Relaxed structures from a DFT study of the step Ge-H* + HfCl4 → Ge-HfCl3* + HCl on Ge(100)-(2×1), with one H on each dimer atom

They can include metastable forms, forms that only their symmetry keeps from distorting, and reference structures, such as a clean host or a free molecule. Many lattices were held, and may come from another functional. Learned potentials proposed many of the starting structures, and made any amorphous part.

A slab (56 Ge and 24 H atoms), relaxed in rev-vdW-DF2 with the first 32 atoms held:
80
Lattice="11.3135 0 0 0 11.3135 0 0 0 21" pbc="T T F"
H 9.331 0.846 4.75
H 10.467 1.982 4.75
H 0.846 3.674 4.75
H 1.982 4.811 4.75
H 3.674 6.503 4.75
H 4.811 7.639 4.75
H 6.503 9.331 4.75
H 7.639 10.467 4.75
H 3.677 0.849 4.757
H 4.808 1.98 4.757
H 6.505 3.677 4.757
H 7.637 4.808 4.757
H 9.334 6.505 4.757
H 10.465 7.637 4.757
H 0.849 9.334 4.757
H 1.98 10.465 4.757
Ge 2.828 0 5.687
Ge 8.485 0 5.687
Ge 0 2.828 5.687
Ge 5.657 2.828 5.687
Ge 2.828 5.657 5.687
Ge 8.485 5.657 5.687
Ge 0 8.485 5.687
Ge 5.657 8.485 5.687
Ge 1.414 1.414 7.102
Ge 7.071 1.414 7.102
Ge 4.243 4.243 7.102
Ge 9.899 4.243 7.102
Ge 1.414 7.071 7.102
Ge 7.071 7.071 7.102
Ge 4.243 9.899 7.102
Ge 9.899 9.899 7.102
Ge 11.292 0.022 8.555
Ge 2.808 2.849 8.554
Ge 8.506 2.807 8.554
Ge 0.021 5.636 8.554
Ge 5.635 5.678 8.555
Ge 2.85 8.464 8.554
Ge 8.464 8.506 8.553
Ge 5.677 11.293 8.554
Ge 4.242 1.415 9.931
Ge 7.07 4.242 9.929
Ge 9.899 7.071 9.929
Ge 1.415 9.9 9.93
Ge 9.899 1.415 10.087
Ge 1.414 4.243 10.085
Ge 4.242 7.071 10.087
Ge 7.071 9.9 10.084
Ge 2.828 0.001 11.34
Ge 5.656 2.829 11.34
Ge 8.484 5.656 11.337
Ge 0 8.486 11.337
Ge 0 2.831 11.585
Ge 2.826 5.657 11.584
Ge 5.658 8.485 11.584
Ge 8.485 11.312 11.584
Ge 1.487 1.341 12.927
Ge 6.997 1.488 12.926
Ge 4.316 4.17 12.927
Ge 9.826 4.323 12.928
Ge 7.149 6.998 12.927
Ge 1.334 7.144 12.928
Ge 9.972 9.821 12.927
Ge 4.169 9.973 12.927
Ge 5.138 0.519 14.233
Ge 3.349 2.308 14.232
Ge 7.965 3.35 14.231
Ge 6.176 5.139 14.231
Ge 10.787 6.183 14.226
Ge 9.009 7.961 14.224
Ge 2.307 9.005 14.231
Ge 0.518 10.794 14.232
H 5.54 0.117 15.696
H 2.948 2.709 15.695
H 8.366 2.947 15.694
H 5.774 5.54 15.695
H 11.182 5.788 15.679
H 8.614 8.356 15.677
H 2.71 8.604 15.694
H 0.117 11.196 15.695

A slab (56 Ge and 24 H atoms), relaxed in PBEsol with the first 32 atoms held:
80
Lattice="11.3135 0 0 0 11.3135 0 0 0 21" pbc="T T F"
H 9.331 0.846 4.75
H 10.467 1.982 4.75
H 0.846 3.674 4.75
H 1.982 4.811 4.75
H 3.674 6.503 4.75
H 4.811 7.639 4.75
H 6.503 9.331 4.75
H 7.639 10.467 4.75
H 3.677 0.849 4.757
H 4.808 1.98 4.757
H 6.505 3.677 4.757
H 7.637 4.808 4.757
H 9.334 6.505 4.757
H 10.465 7.637 4.757
H 0.849 9.334 4.757
H 1.98 10.465 4.757
Ge 2.828 0 5.687
Ge 8.485 0 5.687
Ge 0 2.828 5.687
Ge 5.657 2.828 5.687
Ge 2.828 5.657 5.687
Ge 8.485 5.657 5.687
Ge 0 8.485 5.687
Ge 5.657 8.485 5.687
Ge 1.414 1.414 7.102
Ge 7.071 1.414 7.102
Ge 4.243 4.243 7.102
Ge 9.899 4.243 7.102
Ge 1.414 7.071 7.102
Ge 7.071 7.071 7.102
Ge 4.243 9.899 7.102
Ge 9.899 9.899 7.102
Ge 11.29 0.023 8.523
Ge 8.509 2.804 8.523
Ge 2.805 2.852 8.523
Ge 0.023 5.633 8.523
Ge 5.633 5.68 8.523
Ge 2.852 8.461 8.523
Ge 8.461 8.509 8.523
Ge 5.68 11.29 8.523
Ge 4.242 1.415 9.864
Ge 7.071 4.242 9.863
Ge 9.899 7.071 9.862
Ge 1.415 9.899 9.863
Ge 9.899 1.414 10.034
Ge 1.414 4.242 10.033
Ge 4.242 7.071 10.034
Ge 7.071 9.899 10.033
Ge 2.828 0 11.244
Ge 5.656 2.829 11.244
Ge 8.485 5.657 11.242
Ge 0 8.485 11.242
Ge 8.485 0 11.506
Ge 0 2.83 11.507
Ge 2.827 5.657 11.507
Ge 5.657 8.485 11.506
Ge 1.494 1.334 12.812
Ge 6.991 1.495 12.812
Ge 4.323 4.163 12.812
Ge 9.82 4.327 12.811
Ge 7.154 6.991 12.81
Ge 1.33 7.15 12.811
Ge 9.979 9.816 12.81
Ge 4.162 9.979 12.812
Ge 5.127 0.529 14.083
Ge 3.36 2.297 14.082
Ge 7.954 3.362 14.081
Ge 6.187 5.129 14.082
Ge 10.779 6.191 14.075
Ge 9.019 7.952 14.074
Ge 2.296 9.016 14.081
Ge 0.528 10.783 14.081
H 5.511 0.146 15.547
H 2.976 2.68 15.546
H 8.338 2.978 15.545
H 5.804 5.513 15.546
H 11.157 5.813 15.529
H 8.64 8.33 15.528
H 2.679 8.632 15.546
H 0.144 11.166 15.546

A slab (3 Cl, 56 Ge, 23 H and 1 Hf atoms), relaxed in r2SCAN+rVV10 with the first 32 atoms held:
83
Lattice="11.3135 0 0 0 11.3135 0 0 0 23" pbc="T T F"
H 3.677 0.849 4.757
H 9.331 0.846 4.75
H 4.808 1.98 4.757
H 10.467 1.982 4.75
H 0.846 3.674 4.75
H 6.505 3.677 4.757
H 1.982 4.811 4.75
H 7.637 4.808 4.757
H 3.674 6.503 4.75
H 9.334 6.505 4.757
H 4.811 7.639 4.75
H 10.465 7.637 4.757
H 0.849 9.334 4.757
H 6.503 9.331 4.75
H 1.98 10.465 4.757
H 7.639 10.467 4.75
Ge 2.828 0 5.687
Ge 8.485 0 5.687
Ge 0 2.828 5.687
Ge 5.657 2.828 5.687
Ge 2.828 5.657 5.687
Ge 8.485 5.657 5.687
Ge 0 8.485 5.687
Ge 5.657 8.485 5.687
Ge 1.414 1.414 7.102
Ge 7.071 1.414 7.102
Ge 4.243 4.243 7.102
Ge 9.899 4.243 7.102
Ge 1.414 7.071 7.102
Ge 7.071 7.071 7.102
Ge 4.243 9.899 7.102
Ge 9.899 9.899 7.102
Ge 11.291 0.022 8.511
Ge 8.508 2.804 8.512
Ge 2.804 2.853 8.512
Ge 0.02 5.636 8.511
Ge 5.633 5.679 8.512
Ge 2.855 8.46 8.51
Ge 8.461 8.509 8.514
Ge 5.68 11.291 8.511
Ge 4.244 1.416 9.838
Ge 7.069 4.24 9.839
Ge 9.898 7.072 9.843
Ge 1.42 9.9 9.835
Ge 9.897 1.41 10.013
Ge 1.412 4.247 10.011
Ge 4.246 7.072 10.015
Ge 7.07 9.901 10.015
Ge 2.83 0.002 11.2
Ge 5.659 2.825 11.208
Ge 8.484 5.654 11.205
Ge 0.012 8.48 11.202
Ge 8.481 0 11.482
Ge 11.31 2.829 11.468
Ge 2.828 5.66 11.475
Ge 5.656 8.492 11.483
Ge 1.493 1.336 12.755
Ge 6.986 1.495 12.781
Ge 4.324 4.164 12.76
Ge 9.807 4.317 12.764
Ge 7.154 6.987 12.77
Ge 1.336 7.158 12.777
Ge 9.985 9.805 12.754
Ge 4.154 9.987 12.771
Ge 5.112 0.538 14.033
Ge 3.349 2.307 14.021
Ge 7.949 3.361 14.042
Ge 6.18 5.128 14.034
Ge 10.771 6.186 14.013
Ge 2.295 9.026 14.041
Ge 0.524 10.793 14.021
Ge 8.989 7.98 14.077
H 5.47 0.163 15.488
H 2.962 2.69 15.469
H 8.339 2.984 15.49
H 5.776 5.506 15.477
H 11.153 5.778 15.453
H 2.688 8.647 15.487
H 0.131 11.199 15.462
Hf 8.961 8.417 16.688
Cl 7.851 10.409 17.005
Cl 11.178 8.552 17.313
Cl 7.86 6.606 17.586

A slab (3 Cl, 56 Ge, 23 H and 1 Hf atoms), relaxed in rev-vdW-DF2 with the first 32 atoms held:
83
Lattice="11.3135 0 0 0 11.3135 0 0 0 23" pbc="T T F"
H 3.677 0.849 4.757
H 9.331 0.846 4.75
H 4.808 1.98 4.757
H 10.467 1.982 4.75
H 0.846 3.674 4.75
H 6.505 3.677 4.757
H 1.982 4.811 4.75
H 7.637 4.808 4.757
H 3.674 6.503 4.75
H 9.334 6.505 4.757
H 4.811 7.639 4.75
H 10.465 7.637 4.757
H 0.849 9.334 4.757
H 6.503 9.331 4.75
H 1.98 10.465 4.757
H 7.639 10.467 4.75
Ge 2.828 0 5.687
Ge 8.485 0 5.687
Ge 0 2.828 5.687
Ge 5.657 2.828 5.687
Ge 2.828 5.657 5.687
Ge 8.485 5.657 5.687
Ge 0 8.485 5.687
Ge 5.657 8.485 5.687
Ge 1.414 1.414 7.102
Ge 7.071 1.414 7.102
Ge 4.243 4.243 7.102
Ge 9.899 4.243 7.102
Ge 1.414 7.071 7.102
Ge 7.071 7.071 7.102
Ge 4.243 9.899 7.102
Ge 9.899 9.899 7.102
Ge 11.292 0.02 8.553
Ge 8.506 2.806 8.554
Ge 2.807 2.851 8.554
Ge 0.017 5.639 8.551
Ge 5.635 5.678 8.554
Ge 2.854 8.462 8.553
Ge 8.464 8.507 8.556
Ge 5.677 11.293 8.552
Ge 4.243 1.415 9.927
Ge 7.066 4.24 9.929
Ge 9.898 7.071 9.932
Ge 1.42 9.901 9.923
Ge 9.894 1.408 10.086
Ge 1.41 4.247 10.08
Ge 4.247 7.073 10.089
Ge 7.068 9.902 10.085
Ge 2.828 0.003 11.333
Ge 5.659 2.822 11.339
Ge 8.483 5.653 11.337
Ge 0.015 8.478 11.331
Ge 11.307 2.831 11.572
Ge 2.824 5.66 11.58
Ge 5.658 8.494 11.592
Ge 8.478 11.31 11.593
Ge 1.481 1.345 12.911
Ge 6.991 1.486 12.942
Ge 4.315 4.172 12.912
Ge 9.814 4.311 12.923
Ge 7.153 6.999 12.933
Ge 1.341 7.148 12.937
Ge 9.975 9.803 12.913
Ge 4.159 9.979 12.929
Ge 5.115 0.53 14.234
Ge 3.333 2.321 14.219
Ge 7.958 3.351 14.243
Ge 6.166 5.139 14.231
Ge 10.773 6.181 14.201
Ge 2.303 9.016 14.241
Ge 0.51 10.803 14.217
Ge 8.981 7.991 14.287
H 11.177 5.752 15.645
H 5.487 0.136 15.703
H 2.927 2.725 15.68
H 8.366 2.956 15.705
H 5.737 5.53 15.686
H 2.717 8.621 15.7
H 0.102 11.229 15.671
Hf 8.957 8.443 16.908
Cl 7.883 10.468 17.197
Cl 11.187 8.532 17.527
Cl 7.813 6.643 17.797

A slab (3 Cl, 56 Ge, 23 H and 1 Hf atoms), relaxed in PBEsol with the first 32 atoms held:
83
Lattice="11.3135 0 0 0 11.3135 0 0 0 23" pbc="T T F"
H 3.677 0.849 4.757
H 9.331 0.846 4.75
H 4.808 1.98 4.757
H 10.467 1.982 4.75
H 0.846 3.674 4.75
H 6.505 3.677 4.757
H 1.982 4.811 4.75
H 7.637 4.808 4.757
H 3.674 6.503 4.75
H 9.334 6.505 4.757
H 4.811 7.639 4.75
H 10.465 7.637 4.757
H 0.849 9.334 4.757
H 6.503 9.331 4.75
H 1.98 10.465 4.757
H 7.639 10.467 4.75
Ge 2.828 0 5.687
Ge 8.485 0 5.687
Ge 0 2.828 5.687
Ge 5.657 2.828 5.687
Ge 2.828 5.657 5.687
Ge 8.485 5.657 5.687
Ge 0 8.485 5.687
Ge 5.657 8.485 5.687
Ge 1.414 1.414 7.102
Ge 7.071 1.414 7.102
Ge 4.243 4.243 7.102
Ge 9.899 4.243 7.102
Ge 1.414 7.071 7.102
Ge 7.071 7.071 7.102
Ge 4.243 9.899 7.102
Ge 9.899 9.899 7.102
Ge 11.29 0.024 8.523
Ge 8.507 2.806 8.525
Ge 2.806 2.851 8.523
Ge 0.022 5.635 8.522
Ge 5.632 5.681 8.524
Ge 2.852 8.463 8.524
Ge 8.462 8.508 8.524
Ge 5.679 11.291 8.522
Ge 4.244 1.416 9.864
Ge 7.067 4.242 9.866
Ge 9.9 7.071 9.865
Ge 1.417 9.904 9.863
Ge 9.899 1.413 10.035
Ge 1.414 4.245 10.031
Ge 4.244 7.072 10.037
Ge 7.071 9.901 10.032
Ge 2.829 0.004 11.245
Ge 5.657 2.827 11.247
Ge 8.488 5.654 11.244
Ge 0.008 8.481 11.24
Ge 8.482 -0.001 11.509
Ge 0 2.832 11.503
Ge 2.826 5.658 11.507
Ge 5.658 8.492 11.51
Ge 1.493 1.339 12.81
Ge 6.989 1.495 12.818
Ge 4.322 4.164 12.81
Ge 9.814 4.322 12.813
Ge 7.159 6.992 12.813
Ge 1.334 7.156 12.819
Ge 9.979 9.804 12.803
Ge 4.159 9.984 12.816
Ge 5.121 0.535 14.085
Ge 3.355 2.303 14.085
Ge 7.952 3.36 14.089
Ge 6.185 5.129 14.083
Ge 10.762 6.203 14.063
Ge 8.981 7.989 14.145
Ge 2.295 9.022 14.09
Ge 0.523 10.787 14.075
H 5.504 0.152 15.548
H 2.969 2.689 15.547
H 5.795 5.509 15.545
H 11.152 5.798 15.511
H 0.132 11.179 15.535
H 8.339 2.978 15.551
H 2.68 8.64 15.553
Hf 8.956 8.376 16.768
Cl 7.8 10.325 17.136
Cl 11.158 8.549 17.417
Cl 7.88 6.549 17.649
